Relaxed surfaces of Sr3IrO6 (P21/c)

Miller indices refer to the conventional cell with roughly a = 5.8 Å, b = 6.1 Å, c = 10.1 Å, beta = 124.6°. A slab's termination, or an adsorbate's site, needn't be the most stable one. Unless it was free, the lattice is the bulk crystal's, which may come from another functional.

A (11-4) slab (10 Ir, 60 O and 30 Sr atoms, net moment 2 μB), relaxed in r2SCAN+rVV10 with the first 41 atoms held:
100
Lattice="8.3666 0 0 -3.7047 15.0708 0 0 0 28.5637" pbc="T T F"
O 2.676 7.096 11.952
Sr 6.838 4.226 12.072
Sr 2.533 4.312 12.171
O 0.031 9.228 12.307
O 6.203 1.801 12.379
O 0.286 11.964 12.531
Sr 0.189 1.184 12.572
Ir 4.372 1.184 12.572
O 4.753 5.475 12.613
O 2.542 0.567 12.765
O 5.009 8.212 12.837
Sr 2.506 13.127 12.973
Sr -1.798 13.213 13.072
O 2.363 10.344 13.192
O 0.677 3.325 13.533
O -0.225 5.886 13.494
Ir 0.514 10.464 13.724
Sr 4.697 10.464 13.724
O 4.055 2.532 13.914
O 1.252 15.041 13.954
O -1.336 10.584 14.256
Sr 2.826 7.714 14.375
Sr -1.479 7.8 14.474
O 4.385 12.715 14.61
O 2.191 5.289 14.682
O -0.021 0.381 14.834
Ir 0.36 4.672 14.875
Sr 4.543 4.672 14.875
O 0.741 8.963 14.916
O 6.896 4.055 15.068
O 0.997 11.7 15.141
Sr 2.199 1.544 15.277
Sr 6.261 1.63 15.376
O -1.649 13.831 15.495
O 5.032 6.813 15.836
O 4.13 9.374 15.797
Sr 0.685 13.951 16.027
Ir 4.868 13.951 16.027
O 0.043 6.019 16.218
O 0.945 3.458 16.257
O 3.019 14.072 16.559
O -0.079 3.493 7.64
O 4.36 14.02 8.906
O 2.219 3.039 9.072
Sr 4.466 3.775 9.078
O 5.23 11.336 9.174
Ir 0.29 3.278 9.309
O 6.681 3.221 9.766
Sr 6.6 0.573 10.034
Sr 2.452 0.659 10.021
O 3.967 5.686 10.129
O 0.345 1.67 10.203
O 4.357 8.398 10.178
Ir 4.705 12.766 10.212
O 2.756 12.27 10.333
Sr 0.441 12.665 10.294
O -1.782 13.342 10.432
O 0.532 4.647 10.533
Sr -2.097 9.598 10.827
Sr 2.799 9.915 10.915
O 6.425 6.888 10.967
O 3.878 2.375 11.154
O 0.901 14.834 11.159
Ir 4.554 6.932 11.377
Sr 0.386 6.97 11.402
O 4.274 14.177 11.602
O 4.967 11.487 11.727
Sr -1.118 11.223 16.722
Sr 2.835 11.282 16.824
O 4.312 3.781 16.966
O -1.772 8.794 16.992
O 4.015 0.974 17.09
Sr 0.619 8.104 17.087
Ir 4.748 8.194 17.202
O 5.093 12.473 17.263
O 2.949 7.521 17.39
O 0.678 0.085 17.547
Sr 2.376 5.094 17.642
Sr 6.341 5.137 17.603
O 6.374 2.147 17.869
O 0.418 12.943 18.044
Sr 0.308 2.281 18.229
O 1.024 10.218 18.153
Ir 4.479 2.461 18.42
O 5.341 7.084 18.628
O 4.403 9.588 18.554
O 2.579 2.67 18.758
Sr 2.436 14.559 18.838
Sr -0.923 14.793 18.951
O 0.524 7.21 19.278
O -1.228 11.134 19.324
O 2.581 12.137 19.428
O 5.054 3.858 19.45
Sr 4.892 11.675 19.489
Sr -1.289 8.666 19.6
Ir 0.658 11.644 19.553
O 4.615 1.078 19.705
Sr 2.347 8.659 19.694
O 0.202 13.085 20.605
O 0.894 10.288 20.807

A (21-3) slab (10 Ir, 60 O and 30 Sr atoms), relaxed in r2SCAN+rVV10 with the first 34 atoms held:
100
Lattice="10.2669 0 0 3.1985 11.3726 0 0 0 27.837" pbc="T T F"
O 2.044 6.433 11.758
Sr 8.262 9.898 11.837
O 6.61 0.996 12.022
Sr 7.048 3.756 12.107
O 7.994 7.425 12.27
O 0.867 0.735 12.452
Sr 10.296 2.969 12.675
Sr 11.895 8.656 12.675
O 9.458 5.204 12.898
O 5.529 9.887 13.08
Sr 3.276 2.183 13.242
O 3.714 4.943 13.327
Sr 5.261 7.413 13.512
O 11.478 10.878 13.591
O 8.268 2.258 13.765
Ir 6.936 0.869 13.919
O 6.913 5.511 13.868
Ir 8.536 6.555 13.919
O 10.158 7.599 13.969
O 8.804 10.852 14.072
O 5.593 2.231 14.246
Sr 11.811 5.697 14.325
O 3.09 8.167 14.51
Sr 3.528 10.927 14.595
O 1.275 3.223 14.757
O 7.614 7.906 14.939
Sr 5.176 4.454 15.162
Sr 6.776 10.14 15.162
O 2.739 1.002 15.385
O 9.078 5.685 15.567
Sr 10.023 9.354 15.73
O 7.263 0.741 15.815
Sr 8.809 3.212 16
O 4.76 6.677 16.079
Sr 12.846 11.355 7.876
O 9.842 2.193 8.216
O 7.19 3.095 8.156
O 5.318 7.025 8.336
O 3.679 1.71 8.384
O 11.906 9.077 8.4
Sr 6.334 10.849 8.54
Sr 5.247 4.748 8.691
O 10.014 4.681 8.766
O 7.619 0.035 9.04
Ir 8.683 3.517 9.039
O 9.484 7.861 9.042
Ir 10.247 9.552 9.133
Sr 1.806 2.811 9.271
O 8.476 10.274 9.344
O 2.981 5.167 9.546
Sr 3.531 7.766 9.636
O 1.048 0.062 9.689
Sr 5.523 1.453 9.792
Sr 7.032 7.313 9.856
O 7.637 4.959 10.001
O 5.857 9.329 10.453
O 8.893 2.69 10.674
Sr 10.076 6.146 10.743
O 4.706 3.608 11.042
O 10.534 9.476 10.95
Sr 8.874 0.253 11.227
O 4.809 6.335 11.244
O 3.368 0.403 11.282
Ir 3.41 5.033 11.411
Ir 4.964 10.708 11.418
O 3.361 9.651 11.453
O 1.999 3.701 11.604
O 4.792 9.436 16.156
O 3.451 3.417 16.345
Ir 1.827 2.379 16.41
Ir 3.444 8.074 16.395
O 10.471 1.322 16.498
O 2.062 6.743 16.576
O 12.382 9.461 16.748
Sr 4.959 1.511 16.792
O 6.49 3.571 17.08
Sr 7.107 6.855 17.118
O 8.048 10.414 17.146
O 11.256 3.761 17.466
Sr 8.553 0.292 17.833
O 9.311 8.144 17.9
O 2.498 1.56 18.021
Sr 3.341 5.223 18.048
Sr 10.428 5.997 18
O 3.95 8.039 18.282
Sr 5.213 10.488 18.359
O 8.51 2.636 18.486
Ir 7.045 3.932 18.814
Ir 8.41 9.636 18.8
O 8.272 5.263 18.866
O 5.664 5.399 18.858
O 6.826 8.504 18.966
O 10.101 10.351 19.119
Sr 12.088 8.773 19.227
Sr 10.737 2.148 19.325
O 3.216 11.153 19.395
O 1.95 6.431 19.583
O 7.497 10.861 19.792
Sr 5.195 7.222 20.081
O 6.366 3.116 20.177

A (120) slab (10 Ir, 60 O and 30 Sr atoms), relaxed in r2SCAN+rVV10 with the first 38 atoms held:
100
Lattice="10.0972 0 0 3.5068 11.2813 0 0 0 28.1485" pbc="T T F"
Ir 10.203 2.809 11.72
Ir 11.956 8.45 11.72
Sr 6.919 3.939 12.048
O 3.06 6.976 12.044
O 11.368 4.225 12.324
O 6.12 1.617 12.64
Sr 8.673 9.229 12.601
O 3.024 9.601 12.742
O 1.071 1.516 12.8
O 8.108 6.498 12.799
Sr 3.507 4.822 12.995
Sr 5.26 10.463 12.995
O 3.989 0.044 13.248
O 9.003 3.147 13.191
O 5.942 8.128 13.191
Sr 8.438 0.416 13.389
O 10.991 8.027 13.351
O 5.743 5.42 13.667
O 3.954 2.668 13.946
Sr 10.192 5.706 13.943
Ir 5.154 1.195 14.27
Ir 6.908 6.835 14.27
Sr 3.624 7.965 14.597
O 9.862 11.002 14.594
O 8.073 8.251 14.873
Sr 1.871 1.973 15.151
O 2.825 5.643 15.189
O 6.319 2.345 15.292
O 7.873 5.542 15.349
O 4.813 10.524 15.349
Sr 8.555 3.208 15.545
Sr 10.309 8.848 15.545
O 9.238 0.873 15.741
O 5.707 7.173 15.741
O 10.792 4.07 15.798
O 4.189 0.772 15.9
Sr 5.143 4.442 15.939
O 12.545 9.445 16.216
O 8.21 9.958 7.78
O 4.067 3.568 8.019
Sr 4.339 8.343 7.978
Sr 2.75 1.569 8.12
O 5.414 10.571 8.179
O 9.822 5.108 8.481
O 8.168 0.128 8.67
Sr 8.822 2.933 8.789
O 4.045 6.067 8.938
O 6.423 8.092 8.871
Sr 10.552 9.299 8.912
Ir 7.028 9.9 9.193
Ir 5.036 4.477 9.304
O 6.404 3.137 9.394
O 4.083 0.49 9.666
Sr 1.653 5.166 9.922
O 1.228 2.347 10.03
Sr 8.483 6.521 9.981
O 2.878 8.752 9.984
Sr 3.552 11.098 9.999
O 8.444 9.122 10.232
Sr 6.494 0.828 10.256
O 6.271 5.544 10.307
O 10.771 7.371 10.666
O 4.102 3.926 10.807
O 9.239 4.202 10.802
O 5.823 10.009 10.754
Sr 5.14 7.579 11.003
O 8.87 1.569 11.1
O 10.889 10.025 11.398
Sr 3.269 1.72 11.583
Sr 6.775 9.656 16.443
O 10.849 6.717 16.484
Ir 1.887 5.191 16.823
Ir 3.616 10.835 16.833
O 3.093 3.708 17.143
Sr 7.024 0.791 17.186
O 1.365 0.879 17.449
O 6.595 5.105 17.753
O 8.025 2.952 17.87
Sr 8.959 5.952 17.856
O 4.505 9.42 17.929
O 9.807 9.813 17.857
O 3.017 6.288 17.979
Sr 3.684 1.565 18.129
Sr 5.269 7.027 18.296
O 10.994 4.68 18.404
O 7.492 7.935 18.428
Sr 11.991 8.485 18.397
O 12.653 11.193 18.408
O 7.317 10.545 18.694
Sr 10.077 2.443 18.907
O 5.744 2.346 18.964
Ir 6.728 3.875 19.109
Ir 8.68 9.125 19.168
O 9.945 7.662 19.319
Sr 5.263 10.94 19.732
Sr 2.93 4.298 19.767
O 5.237 4.857 19.878
O 2.106 2.025 19.957
O 8.046 4.143 20.235
O 8.624 9.617 20.82

A (21-2) slab (8 Ir, 48 O and 24 Sr atoms), relaxed in r2SCAN+rVV10 with the first 31 atoms held:
80
Lattice="8.3052 0 0 0.0355 13.3902 0 0 0 25.5783" pbc="T T F"
Sr 6.23 0.996 10.944
O 3.693 9.816 10.909
O 7.828 2.951 10.991
O 6.014 8.421 11.135
O 0.421 10.287 11.076
O 6.533 11.897 11.403
O 4.556 2.786 11.463
Sr 2.095 5.561 11.966
Ir 0.053 11.923 12.029
Sr 4.206 11.923 12.029
Sr 6.281 4.894 12.092
O 3.82 7.669 12.595
O 1.879 11.948 12.655
O 2.362 2.034 12.923
O 7.955 0.168 12.982
O 4.683 0.639 13.149
O 0.548 7.504 13.067
Sr 2.147 9.459 13.114
Sr 0.035 2.507 13.335
Ir 4.188 2.507 13.335
O 3.693 4.375 13.521
Sr 6.265 8.944 13.556
O 7.863 10.899 13.603
O 6.014 2.979 13.746
O 0.421 4.846 13.688
O 6.533 6.455 14.015
O 4.592 10.735 14.074
Sr 2.095 0.119 14.578
Ir 0.053 6.481 14.641
Sr 4.206 6.481 14.641
Sr 6.317 12.843 14.703
O 4.26 1.393 7.544
Sr 8.205 0.088 7.861
O 8.214 11.087 7.881
O 0.411 5.19 7.958
O 4.212 11.541 8.032
Sr 1.836 7.098 8.133
O 2.27 13.239 8.328
O 0.305 2.365 8.547
O 8.189 8.376 8.479
Ir 4.165 13.287 8.475
Sr 6.486 6.578 8.642
O 4.473 8.163 8.812
O 6.062 13.201 8.755
O 6.452 4.107 8.925
Sr 1.889 10.855 9.245
Sr 4.177 3.803 9.349
Sr 6.347 10.407 9.279
Ir 8.307 4.019 9.379
O 1.883 4.014 9.979
O 3.914 0.221 10.255
O 2.321 7.533 10.377
O 0.466 12.91 10.425
Sr 1.768 1.538 10.523
O 8.02 5.648 10.484
O 4.615 6.032 10.457
Ir 4.18 7.959 10.703
Sr 8.321 8.004 10.852
O 3.863 2.295 15.243
O 1.887 6.452 15.258
O 2.384 10.021 15.518
O 8.074 8.201 15.626
O 4.644 8.535 15.679
Sr 2.099 4.055 15.901
Sr 6.071 3.834 16.049
Ir 4.263 10.475 15.976
Sr 0.133 10.618 15.955
O 0.163 13.007 16.039
O 3.882 12.369 16.054
O 7.798 5.657 16.243
O 6.095 10.76 16.311
O 6.391 1.308 16.622
Ir 8.295 1.415 16.676
O 1.865 1.495 16.825
O 4.53 5.61 16.842
Sr 2.494 8.069 16.897
O 8.243 3.209 17.113
Sr 6.225 7.364 17.053
Sr 4.121 0.888 17.249
O 3.842 9.979 17.732
